Relaxed structures from a DFT study of C on As's site at the Ga core of the 30° Shockley partial in GaAs (F-43m)

They can include metastable forms and reference structures, such as a clean host or a free molecule. Learned potentials proposed many of the starting structures, and made any amorphous part.

The defect in the dipole's cell (As287CGa288, charge -1), relaxed in r2SCAN:
576
Lattice="21.4436 -19.6645 0.9696 20.3312 19.6645 -0.8532 0 0 16.0337" pbc="T T T"
As 12.494 9.414 -0.36
Ga 28.756 10.16 -0.251
As 17.203 6.135 -0.183
Ga 19.528 6.94 -0.15
Ga 26.528 6.924 -0.167
As 19.497 9.394 -0.163
As 26.442 9.374 -0.202
Ga 14.832 10.223 -0.233
Ga 21.817 10.202 -0.156
As 14.855 12.685 -0.204
As 21.923 2.853 -0.07
Ga 17.265 3.683 -0.117
Ga 24.233 3.67 -0.092
As 24.199 6.122 -0.136
As 21.811 12.658 -0.122
Ga 17.19 13.492 -0.132
Ga 24.124 13.468 -0.149
As 24.141 15.925 -0.076
Ga 22.031 0.401 0.048
As 17.25 15.947 -0.045
Ga 19.583 16.777 -0.019
As 12.97 -0.459 0.143
Ga 15.215 0.413 0.054
Ga 26.86 -2.85 0.236
Ga 12.987 -2.924 0.29
As 29.292 -6.929 0.402
As 31.637 -3.572 0.395
Ga 10.731 -6.318 0.475
Ga 31.62 -6.054 0.496
As 10.758 -3.905 0.478
As 8.406 -7.054 0.61
Ga 6.105 -2.91 0.719
Ga 33.988 -2.774 0.865
As 6.141 -0.433 0.859
Ga 3.903 0.439 0.966
As 41.22 -0.423 1.1
Ga 38.929 0.415 1.162
As 4.218 2.883 1.204
As 34.135 -0.326 1.282
Ga 6.579 3.687 1.268
As 6.633 6.146 1.37
Ga 34.465 3.776 1.501
As 34.435 6.207 1.61
Ga 8.979 6.935 1.557
Ga 11.328 10.264 1.618
As 11.428 2.811 1.684
As 32.156 3.088 1.727
As 13.692 6.135 1.722
As 29.918 9.342 1.732
As 9.584 -0.625 1.764
Ga 13.744 3.678 1.799
As 27.715 6.139 1.831
Ga 16.023 6.949 1.806
As 16.004 9.407 1.785
As 22.972 9.384 1.843
Ga 18.332 10.214 1.838
Ga 25.288 10.188 1.812
As 25.27 12.643 1.835
As 18.436 2.857 1.911
As 25.394 2.858 1.914
Ga 20.751 3.67 1.921
Ga 27.693 3.691 1.871
As 20.692 6.123 1.862
Ga 23.012 6.93 1.855
As 18.343 12.671 1.875
Ga 20.665 13.485 1.893
As 30.047 -0.382 1.955
Ga 25.528 0.41 2.013
Ga 30.099 6.868 2.01
As 20.712 15.942 1.977
Ga 23.029 16.77 1.958
As 16.278 -0.417 2.115
As 23.225 -0.418 2.05
Ga 11.766 0.395 2.076
Ga 18.576 0.408 2.07
As 18.721 -16.786 2.21
Ga 21.032 -15.958 2.177
As 21.041 -3.687 2.192
Ga 16.406 -2.872 2.219
Ga 23.355 -2.868 2.193
As 21.092 -13.503 2.254
Ga 16.421 -12.677 2.341
Ga 23.413 -12.685 2.263
As 16.484 -10.228 2.34
As 23.443 -10.227 2.29
Ga 18.791 -9.413 2.295
Ga 25.768 -9.41 2.333
As 18.781 -6.959 2.276
As 25.766 -6.952 2.307
Ga 21.092 -6.14 2.259
As 14.115 -3.711 2.309
As 28.054 -3.665 2.283
Ga 30.373 -2.793 2.321
Ga 14.151 -6.168 2.357
Ga 28.091 -6.122 2.378
Ga 9.558 -3.015 2.408
Ga 32.147 0.736 2.384
As 30.448 -10.252 2.484
Ga 11.864 -9.454 2.489
As 11.861 -7.008 2.499
As 32.792 -6.924 2.536
Ga 7.244 -6.216 2.614
As 7.255 -3.767 2.668
Ga 7.495 0.411 2.746
Ga 35.132 -6.131 2.757
As 35.183 -3.67 2.844
Ga 37.542 -2.88 2.937
As 2.833 -0.428 2.976
Ga 0.547 0.419 3.036
As 37.775 -0.428 3.147
Ga 35.492 0.393 3.243
As 7.795 2.827 3.26
As 35.597 2.874 3.458
Ga 10.169 3.589 3.609
As 10.163 6.076 3.595
Ga 32.985 6.867 3.594
As 12.495 9.412 3.649
Ga 31.095 4.218 3.689
C 31.056 6.238 3.671
Ga 12.494 6.937 3.7
Ga 28.767 10.21 3.715
As 14.929 2.856 3.847
As 28.918 2.94 3.841
As 17.197 6.128 3.827
Ga 26.491 6.92 3.804
As 19.496 9.394 3.844
As 26.453 9.383 3.796
Ga 14.828 10.229 3.776
As 14.846 12.693 3.804
As 21.921 2.851 3.934
Ga 17.257 3.673 3.895
Ga 24.227 3.669 3.909
As 24.173 6.122 3.857
Ga 19.523 6.938 3.859
Ga 21.817 10.205 3.851
As 21.822 12.663 3.884
Ga 17.181 13.493 3.881
Ga 24.139 13.48 3.856
As 24.185 15.941 3.93
Ga 22.061 0.401 4.043
Ga 28.943 0.452 3.978
As 17.233 15.949 3.973
Ga 19.562 16.776 3.995
As 19.765 -0.423 4.065
As 26.656 -0.389 4.058
Ga 15.057 0.411 4.088
As 22.179 -16.783 4.173
Ga 17.558 -15.963 4.231
Ga 24.508 -15.953 4.185
As 17.569 -3.705 4.219
As 24.54 -3.678 4.22
Ga 19.871 -2.877 4.186
As 12.733 -0.436 4.199
As 17.616 -13.504 4.3
As 24.576 -13.497 4.27
Ga 19.926 -12.685 4.265
Ga 26.909 -12.683 4.333
As 19.956 -10.227 4.293
Ga 22.273 -9.409 4.29
As 15.306 -7.003 4.342
As 22.264 -6.953 4.272
Ga 17.608 -6.164 4.281
Ga 24.586 -6.134 4.295
Ga 12.94 -2.887 4.301
Ga 26.86 -2.838 4.252
As 12.999 -10.33 4.441
As 26.947 -10.22 4.352
Ga 15.295 -9.468 4.354
As 29.297 -6.925 4.408
As 31.657 -3.568 4.398
Ga 29.281 -9.399 4.46
Ga 10.673 -6.148 4.488
Ga 31.627 -6.052 4.5
As 10.638 -3.665 4.501
As 8.389 -7.004 4.604
Ga 6.174 -2.912 4.722
As 6.417 -0.444 4.818
Ga 34.031 -2.812 4.855
Ga 4.091 0.413 4.938
Ga 32.236 0.729 4.853
As 41.148 -0.424 5.128
Ga 38.858 0.418 5.2
As 4.247 2.872 5.202
As 34.349 -0.393 5.272
Ga 6.594 3.677 5.261
As 6.643 6.14 5.366
Ga 30.114 6.869 5.357
Ga 34.49 3.773 5.494
As 34.448 6.206 5.491
As 32.187 3.068 5.58
Ga 8.984 6.935 5.558
Ga 11.327 10.265 5.625
As 11.385 2.787 5.715
As 13.679 6.118 5.735
As 29.92 9.34 5.665
Ga 13.724 3.653 5.816
Ga 27.682 3.702 5.803
As 27.729 6.148 5.754
Ga 16.014 6.94 5.814
As 16 9.4 5.79
As 22.971 9.382 5.849
Ga 18.331 10.209 5.845
Ga 25.287 10.184 5.802
As 25.264 12.637 5.847
As 18.442 2.858 5.917
As 25.387 2.861 5.917
Ga 20.755 3.67 5.927
As 20.692 6.123 5.87
Ga 23.011 6.929 5.858
As 18.345 12.666 5.878
Ga 20.668 13.484 5.896
As 30.251 -0.322 5.951
Ga 18.594 0.408 6.041
Ga 25.489 0.412 6.044
As 20.719 15.941 5.974
Ga 23.036 16.776 5.951
As 16.303 -0.423 6.061
As 23.198 -0.42 6.074
As 18.706 -16.784 6.219
Ga 21.021 -15.956 6.187
As 21.038 -3.688 6.205
Ga 16.408 -2.877 6.21
Ga 23.35 -2.869 6.203
As 21.087 -13.5 6.26
Ga 16.43 -12.671 6.293
Ga 23.408 -12.677 6.272
As 16.486 -10.223 6.347
As 23.444 -10.22 6.298
Ga 18.793 -9.411 6.301
Ga 25.771 -9.402 6.343
As 18.779 -6.958 6.288
As 25.775 -6.942 6.314
Ga 14.156 -6.172 6.344
Ga 21.091 -6.141 6.269
As 14.118 -3.716 6.285
As 28.08 -3.645 6.287
Ga 30.404 -2.757 6.315
Ga 11.625 0.384 6.273
Ga 11.865 -9.455 6.421
As 11.864 -7.011 6.436
Ga 28.104 -6.108 6.383
As 30.449 -10.253 6.49
As 32.789 -6.923 6.545
Ga 7.238 -6.228 6.633
Ga 9.525 -3.013 6.626
As 7.229 -3.784 6.716
Ga 35.129 -6.133 6.774
As 35.172 -3.673 6.874
As 2.87 -0.419 6.914
Ga 7.351 0.431 6.949
Ga 37.526 -2.871 6.958
Ga 0.579 0.42 6.991
As 37.699 -0.413 7.2
As 9.517 -0.618 7.257
Ga 35.402 0.452 7.33
As 7.756 2.853 7.289
As 35.588 2.905 7.479
Ga 10.147 3.606 7.632
As 10.154 6.087 7.607
As 31.053 6.193 7.576
Ga 33.359 6.97 7.558
Ga 31.099 3.752 7.659
Ga 12.49 6.939 7.71
As 12.494 9.413 7.657
Ga 28.758 10.157 7.683
As 28.821 2.898 7.826
As 17.202 6.136 7.835
As 24.197 6.123 7.849
Ga 26.528 6.922 7.764
As 26.444 9.373 7.795
Ga 14.832 10.223 7.783
As 14.855 12.684 7.81
Ga 29.001 0.46 7.91
As 14.95 2.854 7.853
As 21.922 2.854 7.944
Ga 17.265 3.684 7.9
Ga 24.231 3.672 7.914
Ga 19.527 6.941 7.867
As 19.496 9.395 7.853
Ga 21.817 10.202 7.857
As 21.811 12.658 7.894
Ga 17.19 13.491 7.885
Ga 24.123 13.468 7.864
As 24.14 15.925 7.941
As 26.702 -0.403 8.033
As 17.252 15.946 7.97
Ga 19.584 16.777 7.998
As 19.727 -0.414 8.082
Ga 15.214 0.413 8.07
Ga 22.03 0.402 8.061
As 22.187 -16.784 8.171
Ga 17.563 -15.956 8.244
Ga 24.516 -15.956 8.182
As 17.56 -3.687 8.228
As 24.541 -3.682 8.225
Ga 19.864 -2.867 8.195
As 12.969 -0.459 8.159
As 17.595 -13.499 8.289
As 24.579 -13.5 8.268
Ga 19.914 -12.686 8.266
Ga 26.914 -12.693 8.334
As 19.956 -10.229 8.299
Ga 22.272 -9.411 8.299
As 22.266 -6.955 8.278
Ga 17.612 -6.143 8.291
Ga 24.587 -6.137 8.301
Ga 12.987 -2.924 8.304
Ga 26.861 -2.849 8.252
As 13.019 -10.233 8.436
As 26.947 -10.228 8.357
Ga 15.32 -9.42 8.361
As 15.308 -6.964 8.352
As 29.292 -6.93 8.417
As 31.642 -3.576 8.409
Ga 29.28 -9.404 8.466
Ga 10.731 -6.318 8.483
Ga 31.622 -6.057 8.511
As 10.758 -3.905 8.493
As 8.406 -7.056 8.594
Ga 6.104 -2.91 8.737
Ga 33.999 -2.798 8.879
As 6.141 -0.432 8.878
Ga 3.902 0.439 8.984
As 41.221 -0.423 9.116
Ga 38.929 0.415 9.175
As 4.216 2.883 9.221
As 34.16 -0.359 9.296
Ga 6.577 3.686 9.285
As 6.631 6.145 9.387
Ga 34.482 3.748 9.523
As 34.514 6.189 9.554
Ga 8.977 6.934 9.574
Ga 29.928 6.982 9.638
Ga 11.327 10.261 9.634
As 11.428 2.81 9.701
As 32.184 2.998 9.683
As 13.693 6.135 9.74
As 29.901 9.421 9.7
As 9.583 -0.627 9.783
Ga 13.745 3.677 9.816
As 27.638 6.13 9.796
Ga 16.025 6.95 9.825
As 16.004 9.407 9.802
Ga 25.292 10.186 9.811
As 25.273 12.64 9.847
As 18.439 2.86 9.928
As 25.39 2.857 9.925
Ga 20.755 3.672 9.936
Ga 27.693 3.675 9.857
As 20.703 6.124 9.875
Ga 23.026 6.93 9.858
As 22.976 9.383 9.855
Ga 18.334 10.213 9.856
As 18.343 12.67 9.892
Ga 20.666 13.484 9.911
As 30.039 -0.404 9.969
Ga 25.522 0.406 10.025
As 20.712 15.941 9.995
Ga 23.029 16.769 9.976
As 16.279 -0.414 10.131
As 23.22 -0.419 10.065
Ga 11.766 0.394 10.093
Ga 18.578 0.41 10.086
As 18.721 -16.786 10.222
Ga 21.032 -15.958 10.191
As 21.042 -3.686 10.207
Ga 16.408 -2.869 10.234
Ga 23.354 -2.869 10.208
As 21.085 -13.502 10.261
Ga 16.482 -12.674 10.327
Ga 23.408 -12.686 10.276
As 23.441 -10.229 10.306
Ga 18.8 -9.409 10.308
Ga 25.766 -9.413 10.349
As 18.785 -6.955 10.291
As 25.763 -6.956 10.323
Ga 21.095 -6.139 10.274
As 14.117 -3.706 10.325
As 28.05 -3.675 10.299
Ga 30.371 -2.813 10.336
As 16.494 -10.222 10.351
Ga 14.154 -6.162 10.369
Ga 28.089 -6.13 10.394
Ga 9.559 -3.018 10.424
Ga 32.166 0.662 10.393
As 30.446 -10.254 10.501
Ga 11.883 -9.453 10.475
As 11.863 -7.006 10.511
As 32.792 -6.928 10.552
Ga 7.251 -6.232 10.617
As 7.258 -3.779 10.68
Ga 35.135 -6.143 10.774
Ga 7.494 0.409 10.765
As 35.189 -3.687 10.861
Ga 37.546 -2.886 10.955
As 2.831 -0.429 10.993
Ga 0.546 0.42 11.053
As 37.788 -0.433 11.164
Ga 35.504 0.371 11.261
As 7.794 2.825 11.277
As 35.611 2.857 11.477
Ga 10.169 3.588 11.627
As 10.162 6.075 11.612
Ga 33.371 6.981 11.582
Ga 31.089 3.849 11.705
As 31.043 6.262 11.693
Ga 12.493 6.936 11.717
As 12.494 9.411 11.667
Ga 28.751 10.204 11.732
As 17.204 6.13 11.844
Ga 26.489 6.938 11.814
As 26.444 9.389 11.812
Ga 14.829 10.227 11.795
As 14.846 12.69 11.826
As 14.931 2.857 11.864
As 28.844 2.862 11.857
Ga 17.259 3.675 11.912
Ga 24.232 3.668 11.926
As 24.178 6.122 11.871
Ga 19.535 6.938 11.876
As 19.501 9.393 11.861
Ga 21.824 10.202 11.867
As 21.826 12.661 11.901
Ga 17.181 13.491 11.9
Ga 24.144 13.474 11.872
As 24.187 15.936 11.946
Ga 28.914 0.385 11.996
As 21.925 2.855 11.951
As 17.233 15.947 11.993
Ga 19.562 16.775 12.013
As 19.768 -0.416 12.081
As 26.628 -0.42 12.074
Ga 15.059 0.411 12.105
Ga 22.063 0.404 12.06
As 22.177 -16.782 12.19
Ga 17.571 -15.964 12.248
Ga 24.506 -15.954 12.202
As 17.576 -3.691 12.235
As 24.529 -3.691 12.236
Ga 19.877 -2.869 12.203
As 12.734 -0.436 12.216
As 17.627 -13.505 12.316
As 24.569 -13.498 12.286
Ga 19.935 -12.686 12.282
Ga 26.904 -12.684 12.35
As 19.956 -10.229 12.31
Ga 22.272 -9.412 12.307
As 22.261 -6.957 12.288
Ga 17.626 -6.144 12.298
Ga 24.581 -6.144 12.312
Ga 12.941 -2.887 12.318
Ga 26.847 -2.862 12.268
As 26.944 -10.222 12.368
Ga 15.343 -9.418 12.37
As 15.325 -6.967 12.359
As 29.295 -6.929 12.425
As 31.657 -3.577 12.416
As 13.047 -10.246 12.456
Ga 29.279 -9.403 12.477
Ga 10.677 -6.153 12.504
Ga 31.627 -6.059 12.517
As 10.639 -3.669 12.517
As 8.392 -7.009 12.619
Ga 6.179 -2.924 12.738
As 6.418 -0.452 12.835
Ga 34.038 -2.836 12.872
Ga 32.253 0.658 12.877
Ga 4.092 0.409 12.955
As 41.149 -0.424 13.147
Ga 38.86 0.418 13.222
As 4.247 2.869 13.219
As 34.377 -0.425 13.293
Ga 6.593 3.677 13.278
As 6.641 6.139 13.382
Ga 34.505 3.755 13.503
As 34.523 6.193 13.569
Ga 8.982 6.934 13.575
Ga 11.326 10.264 13.643
As 11.386 2.787 13.732
As 32.224 2.979 13.661
As 29.898 9.428 13.734
Ga 13.725 3.653 13.833
As 13.681 6.118 13.752
As 27.633 6.133 13.82
Ga 16.017 6.94 13.83
Ga 29.923 6.991 13.772
As 16.002 9.399 13.808
Ga 25.289 10.182 13.835
As 18.445 2.86 13.934
As 25.383 2.855 13.938
Ga 20.759 3.671 13.946
Ga 27.684 3.678 13.852
As 20.705 6.124 13.891
Ga 23.028 6.928 13.887
As 22.975 9.381 13.87
Ga 18.333 10.208 13.862
As 25.267 12.634 13.868
As 18.347 12.665 13.896
Ga 20.67 13.483 13.913
As 30.241 -0.345 13.966
As 20.72 15.94 13.991
Ga 23.037 16.774 13.968
As 16.304 -0.42 14.079
As 23.194 -0.422 14.093
Ga 18.597 0.41 14.059
Ga 25.485 0.404 14.065
As 18.708 -16.784 14.241
Ga 21.023 -15.956 14.206
As 21.038 -3.687 14.223
Ga 16.41 -2.874 14.228
Ga 23.349 -2.872 14.221
As 21.081 -13.5 14.286
Ga 16.489 -12.671 14.34
Ga 23.404 -12.679 14.292
As 23.441 -10.222 14.316
Ga 18.801 -9.408 14.321
As 18.783 -6.954 14.306
As 25.771 -6.947 14.332
Ga 21.093 -6.141 14.287
As 14.119 -3.712 14.303
As 28.072 -3.656 14.305
Ga 30.398 -2.775 14.334
Ga 11.626 0.383 14.29
As 16.495 -10.22 14.369
Ga 25.768 -9.406 14.361
Ga 14.159 -6.166 14.365
Ga 28.1 -6.116 14.401
As 30.448 -10.254 14.507
Ga 11.883 -9.456 14.468
As 11.866 -7.011 14.456
As 32.788 -6.924 14.564
Ga 9.526 -3.017 14.643
Ga 7.245 -6.244 14.661
As 7.233 -3.796 14.736
Ga 35.128 -6.135 14.797
As 35.169 -3.675 14.902
As 2.87 -0.421 14.931
Ga 37.523 -2.872 14.977
Ga 0.579 0.42 15.01
Ga 7.352 0.43 14.964
As 37.7 -0.413 15.221
As 9.517 -0.62 15.272
As 7.757 2.852 15.305
Ga 35.403 0.455 15.357
As 35.589 2.909 15.503
Ga 10.147 3.607 15.648
As 10.154 6.087 15.622
Ga 33.357 6.969 15.606
Ga 31.098 3.756 15.703
Ga 12.49 6.94 15.725
As 31.054 6.197 15.788
Ga 29.001 0.457 15.93
As 14.95 2.854 15.87
As 28.823 2.896 15.866
As 19.727 -0.415 16.1
As 26.702 -0.404 16.051
As 22.188 -16.784 16.19
Ga 24.517 -15.957 16.199
As 17.56 -3.687 16.247
As 24.54 -3.682 16.243
Ga 19.864 -2.867 16.213
Ga 17.564 -15.954 16.267
As 24.579 -13.501 16.286
Ga 19.916 -12.686 16.303
As 19.956 -10.229 16.322
Ga 22.273 -9.411 16.319
As 22.266 -6.955 16.298
Ga 17.612 -6.143 16.309
Ga 24.586 -6.137 16.32
As 17.598 -13.498 16.35
Ga 26.914 -12.693 16.351
As 26.947 -10.228 16.375
Ga 15.32 -9.421 16.382
As 15.308 -6.965 16.371
As 13.019 -10.234 16.476
Ga 29.28 -9.404 16.484
